Relaxed structures: P6/mmm HfB2(10-11) on I4/mcm Ta2B(211)

8 cells of HfB2(10-11) on 3 of Ta2B(211), with [2-1-1-3] along [1-31]; the film is strained by +1.1% and −4.7% in the plane and +0.5% along its normal. The learned potential PET-MAD placed the film on the substrate, for up to three pairs of terminations. DFT then relaxed up to 6 Å on each side of the interface, with the rest of the substrate held and the rest of the film rigid, and the same atoms of each slab alone.

The interface (132 B, 48 Hf and 72 Ta atoms), relaxed in r2SCAN+rVV10:
252
Lattice="-5.7634 7.4747 0 -8.4806 -7.4747 0 0 0 38.4" pbc="T T F"
B -7.62 -4.174 6.695
B -8.636 3.3 6.695
B -3.888 3.3 6.695
Ta -9.951 -0.455 6.789
Ta -5.203 -0.455 6.789
Ta -6.219 7.02 6.789
Ta -10.027 -3.666 6.877
Ta -5.279 -3.666 6.877
Ta -6.295 3.808 6.877
Ta -12.198 1.263 7.041
Ta -7.45 1.263 7.041
Ta -2.702 1.263 7.041
Ta -12.351 -1.814 7.295
Ta -7.603 -1.814 7.295
Ta -2.855 -1.814 7.295
B -8.678 -5.534 7.359
B -9.693 1.941 7.359
B -4.945 1.941 7.359
B -11.276 -0.259 8.802
B -6.528 -0.259 8.802
B -1.78 -0.259 8.802
Ta -7.645 -4.033 8.987
Ta -8.661 3.442 8.987
Ta -3.912 3.442 8.987
Ta -9.953 -2.25 9.239
Ta -5.205 -2.25 9.239
Ta -13.588 0.337 9.205
Ta -8.84 0.337 9.205
Ta -4.091 0.337 9.205
Ta -6.22 5.224 9.239
Ta -10.059 -5.319 9.559
Ta -11.074 2.156 9.559
Ta -6.326 2.156 9.559
B -12.264 -1.641 9.705
B -7.516 -1.641 9.705
B -2.768 -1.641 9.705
B -8.958 -3.681 11.033
B -4.21 -3.681 11.033
B -5.225 3.794 11.033
Ta -11.17 -0.111 11.19
Ta -6.422 -0.111 11.19
Ta -1.674 -0.111 11.19
Ta -7.744 -5.696 11.525
Ta -11.248 -3.206 11.523
Ta -6.5 -3.206 11.523
Ta -8.759 1.778 11.525
Ta -4.011 1.778 11.525
Ta -7.515 4.269 11.523
Ta -8.835 -1.298 11.904
Ta -4.087 -1.298 11.904
Ta -5.102 6.177 11.904
B -10.118 -5.326 12.094
B -11.133 2.149 12.094
B -6.386 2.149 12.094
B -12.378 0.399 13.233
B -7.63 0.399 13.233
B -2.882 0.399 13.233
Ta -8.913 -3.63 13.423
Ta -4.165 -3.63 13.423
Ta -5.181 3.845 13.423
Ta -8.974 -6.692 13.826
Ta -11.229 -1.73 13.845
Ta -6.477 -1.736 13.792
Ta -10.006 0.768 13.793
Ta -5.243 0.799 13.776
Ta -7.479 5.761 13.817
Ta -6.582 -4.819 14.166
Ta -7.594 2.695 14.168
Ta -2.831 2.679 14.158
B -8.848 -1.326 14.348
B -4.02 -1.241 14.285
B -5.107 6.159 14.376
B -10.184 -3.25 15.64
B -5.457 -3.237 15.607
Ta -7.658 0.352 15.622
B -6.44 4.321 15.593
Ta -12.412 0.342 15.783
Ta -2.9 0.428 15.759
Ta -9.972 2.237 16.043
Ta -7.752 -2.712 16.077
Ta -5.26 2.252 16.063
Ta -4.025 4.745 16.131
Ta -8.786 4.773 16.054
Ta -8.888 -5.286 16.175
Ta -5.347 -0.838 16.25
B -6.448 -4.699 16.546
Ta -10.055 -0.868 16.504
B -2.678 2.797 16.541
Ta -6.375 6.631 16.504
B -7.628 2.641 16.617
B -8.781 0.947 17.535
B -4.34 0.699 17.712
B -8.011 -6.881 18.074
Ta -9.953 -3.159 18.057
Ta -5.392 -3.008 18.074
Ta -6.567 4.332 18.169
Ta -3.087 -1.203 18.304
Ta -7.693 -1.049 18.268
Ta -11.316 1.009 18.289
B -5.321 -0.651 18.452
Ta -6.583 1.375 18.473
Ta -4.03 2.983 18.462
Ta -1.754 1.475 18.607
Ta -9.027 3.032 18.592
Ta -7.524 -4.543 18.684
Ta -12.649 -1.536 18.657
B -6.462 6.782 18.907
B -10.167 -1.101 19.392
B -8.969 -4.414 20.44
B -6.086 -3.418 20.422
B -3.1 -2.535 20.36
B -8.921 0.281 20.416
B -6.03 5.834 20.362
B -11.644 -0.574 20.467
B -3.224 2.082 20.506
Hf -8.021 -6.747 20.714
Hf -5.256 -1.098 20.74
B -6.017 1.266 20.66
Hf -10.967 -3.031 20.838
Hf -8.173 -2.104 20.84
Hf -2.375 -0.252 20.901
Hf -10.945 1.767 20.887
Hf -5.269 3.539 20.907
B -4.393 -3.498 20.994
Hf -8.039 2.59 20.983
B -7.302 -4.431 21.114
B -12.927 -1.607 21.122
B -7.3 0.204 21.055
B -7.281 4.874 21.143
B -10.122 -0.698 21.236
B -4.432 1.128 21.249
B -1.632 2.036 21.174
B -6.894 -5.515 22.594
B -9.772 -1.79 22.64
B -6.926 -0.864 22.598
B -4.075 0.061 22.642
B -1.227 1.004 22.613
B -9.788 2.905 22.637
B -4.103 4.765 22.625
B -6.937 3.854 22.657
Hf -6.102 -3.21 22.925
Hf -3.249 -2.288 22.928
Hf -6.156 6.138 22.942
Hf -8.948 -4.155 22.961
Hf -11.815 -0.39 22.956
Hf -8.973 0.516 22.953
Hf -6.125 1.444 23.013
Hf -3.291 2.375 22.991
B -8.112 -6.51 23.319
B -10.995 -2.783 23.34
B -8.155 -1.85 23.322
B -5.319 -0.925 23.32
B -2.47 0.013 23.347
B -11.039 1.913 23.325
B -5.341 3.769 23.349
B -8.188 2.839 23.358
B -10.629 -3.831 24.778
B -7.788 -2.904 24.762
B -4.949 -1.968 24.765
B -2.103 -1.034 24.77
B -13.509 -0.091 24.767
B -10.67 0.847 24.773
B -7.829 1.781 24.787
B -4.983 2.713 24.786
Hf -6.968 -5.259 25.116
Hf -9.844 -1.52 25.123
Hf -7.008 -0.595 25.123
Hf -4.167 0.333 25.135
Hf -1.322 1.275 25.124
Hf -9.891 3.154 25.123
Hf -7.045 4.086 25.133
Hf -4.204 5.022 25.123
B -9.026 -3.887 25.487
B -6.185 -2.952 25.487
B -3.345 -2.018 25.487
B -11.908 -0.149 25.487
B -9.067 0.785 25.487
B -6.226 1.719 25.487
B -3.386 2.654 25.487
B -6.268 6.391 25.487
B -8.654 -4.954 26.925
B -5.813 -4.02 26.925
B -11.536 -1.217 26.925
B -8.695 -0.283 26.925
B -5.855 0.652 26.925
B -3.014 1.586 26.925
B -8.736 4.389 26.925
B -5.896 5.323 26.925
Hf -10.719 -3.568 27.273
Hf -7.878 -2.634 27.273
Hf -5.038 -1.7 27.273
Hf -2.197 -0.765 27.273
Hf -13.601 0.169 27.273
Hf -10.76 1.103 27.273
Hf -7.919 2.038 27.273
Hf -5.079 2.972 27.273
B -7.056 -5 27.626
B -9.938 -1.263 27.626
B -7.097 -0.328 27.626
B -4.257 0.606 27.626
B -1.416 1.54 27.626
B -9.979 3.409 27.626
B -7.138 4.343 27.626
B -4.298 5.278 27.626
B -9.569 -2.318 29.083
B -6.729 -1.383 29.083
B -3.888 -0.449 29.083
B -1.047 0.485 29.083
B -12.451 1.42 29.083
B -9.61 2.354 29.083
B -6.77 3.288 29.083
B -3.929 4.223 29.083
Hf -8.744 -4.688 29.392
Hf -5.904 -3.754 29.392
Hf -11.626 -0.951 29.392
Hf -8.786 -0.016 29.392
Hf -5.945 0.918 29.392
Hf -3.104 1.852 29.392
Hf -8.827 4.655 29.392
Hf -5.986 5.59 29.392
B -10.803 -3.327 29.764
B -7.962 -2.393 29.764
B -5.122 -1.459 29.764
B -2.281 -0.524 29.764
B -13.685 0.41 29.764
B -10.844 1.344 29.764
B -8.004 2.279 29.764
B -5.163 3.213 29.764
B -10.42 -4.423 31.306
B -7.579 -3.489 31.306
B -4.739 -2.554 31.306
B -1.898 -1.62 31.306
B -13.301 -0.686 31.306
B -10.461 0.249 31.306
B -7.62 1.183 31.306
B -4.78 2.117 31.306
Hf -6.764 -5.848 31.534
Hf -9.646 -2.111 31.534
Hf -6.805 -1.176 31.534
Hf -3.964 -0.242 31.534
Hf -1.124 0.692 31.534
Hf -9.687 2.561 31.534
Hf -6.846 3.495 31.534
Hf -4.006 4.43 31.534
B -8.797 -4.55 31.799
B -5.957 -3.615 31.799
B -3.116 -2.681 31.799
B -11.679 -0.812 31.799
B -8.838 0.122 31.799
B -5.998 1.056 31.799
B -3.157 1.991 31.799
B -6.039 5.728 31.799

The strained slab of P6/mmm HfB2(10-11) alone (96 B and 48 Hf atoms), relaxed in r2SCAN+rVV10:
144
Lattice="-5.7634 7.4747 0 -8.4806 -7.4747 0 0 0 25.6" pbc="T T F"
B -8.911 -4.253 7.159
B -6.071 -3.319 7.159
B -3.23 -2.385 7.159
B -11.793 -0.516 7.159
B -8.952 0.418 7.159
B -6.112 1.353 7.159
B -3.271 2.287 7.159
B -6.153 6.024 7.159
Hf -8.051 -6.72 7.428
Hf -10.933 -2.983 7.428
Hf -8.092 -2.048 7.428
Hf -5.252 -1.114 7.428
Hf -2.411 -0.18 7.428
Hf -10.974 1.689 7.428
Hf -8.133 2.623 7.428
Hf -5.293 3.558 7.428
B -10.13 -5.313 7.679
B -7.289 -4.379 7.679
B -4.448 -3.445 7.679
B -13.011 -1.576 7.679
B -10.171 -0.642 7.679
B -7.33 0.293 7.679
B -4.489 1.227 7.679
B -7.371 4.964 7.679
B -6.901 -5.485 9.194
B -9.783 -1.748 9.194
B -6.942 -0.813 9.194
B -4.101 0.121 9.194
B -1.261 1.055 9.194
B -9.824 2.924 9.194
B -6.983 3.858 9.194
B -4.143 4.793 9.194
Hf -8.961 -4.12 9.592
Hf -6.12 -3.186 9.592
Hf -3.279 -2.251 9.592
Hf -11.842 -0.383 9.592
Hf -9.002 0.552 9.592
Hf -6.161 1.486 9.592
Hf -3.321 2.42 9.592
Hf -6.202 6.158 9.592
B -8.136 -6.486 9.901
B -11.018 -2.749 9.901
B -8.177 -1.814 9.901
B -5.337 -0.88 9.901
B -2.496 0.054 9.901
B -11.059 1.923 9.901
B -8.218 2.857 9.901
B -5.378 3.792 9.901
B -10.653 -3.803 11.374
B -7.812 -2.868 11.374
B -4.971 -1.934 11.374
B -2.131 -1 11.374
B -13.534 -0.065 11.374
B -10.694 0.869 11.374
B -7.853 1.803 11.374
B -5.013 2.738 11.374
Hf -6.988 -5.241 11.715
Hf -9.87 -1.503 11.715
Hf -7.029 -0.569 11.715
Hf -4.189 0.365 11.715
Hf -1.348 1.3 11.715
Hf -9.911 3.169 11.715
Hf -7.07 4.103 11.715
Hf -4.23 5.037 11.715
B -9.05 -3.863 12.083
B -6.209 -2.928 12.083
B -3.368 -1.994 12.083
B -11.931 -0.125 12.083
B -9.091 0.809 12.083
B -6.25 1.743 12.083
B -3.41 2.678 12.083
B -6.291 6.415 12.083
B -8.678 -4.93 13.521
B -5.837 -3.996 13.521
B -11.559 -1.193 13.521
B -8.719 -0.258 13.521
B -5.878 0.676 13.521
B -3.038 1.61 13.521
B -8.76 4.413 13.521
B -5.919 5.348 13.521
Hf -10.743 -3.544 13.869
Hf -7.902 -2.61 13.869
Hf -5.061 -1.676 13.869
Hf -2.221 -0.741 13.869
Hf -13.624 0.193 13.869
Hf -10.784 1.127 13.869
Hf -7.943 2.062 13.869
Hf -5.103 2.996 13.869
B -7.08 -4.976 14.222
B -9.962 -1.239 14.222
B -7.121 -0.304 14.222
B -4.28 0.63 14.222
B -1.44 1.564 14.222
B -10.003 3.433 14.222
B -7.162 4.367 14.222
B -4.322 5.302 14.222
B -9.593 -2.294 15.679
B -6.752 -1.359 15.679
B -3.912 -0.425 15.679
B -1.071 0.509 15.679
B -12.474 1.444 15.679
B -9.634 2.378 15.679
B -6.793 3.312 15.679
B -3.953 4.247 15.679
Hf -8.768 -4.664 15.988
Hf -5.928 -3.73 15.988
Hf -11.65 -0.927 15.988
Hf -8.809 0.008 15.988
Hf -5.969 0.942 15.988
Hf -3.128 1.876 15.988
Hf -8.85 4.679 15.988
Hf -6.01 5.614 15.988
B -10.827 -3.303 16.36
B -7.986 -2.369 16.36
B -5.146 -1.435 16.36
B -2.305 -0.5 16.36
B -13.708 0.434 16.36
B -10.868 1.368 16.36
B -8.027 2.303 16.36
B -5.187 3.237 16.36
B -10.443 -4.399 17.902
B -7.603 -3.464 17.902
B -4.762 -2.53 17.902
B -1.922 -1.596 17.902
B -13.325 -0.661 17.902
B -10.485 0.273 17.902
B -7.644 1.207 17.902
B -4.803 2.142 17.902
Hf -6.788 -5.824 18.13
Hf -9.669 -2.087 18.13
Hf -6.829 -1.152 18.13
Hf -3.988 -0.218 18.13
Hf -1.148 0.716 18.13
Hf -9.71 2.585 18.13
Hf -6.87 3.519 18.13
Hf -4.029 4.454 18.13
B -8.821 -4.525 18.395
B -5.981 -3.591 18.395
B -3.14 -2.657 18.395
B -11.703 -0.788 18.395
B -8.862 0.146 18.395
B -6.022 1.081 18.395
B -3.181 2.015 18.395
B -6.063 5.752 18.395
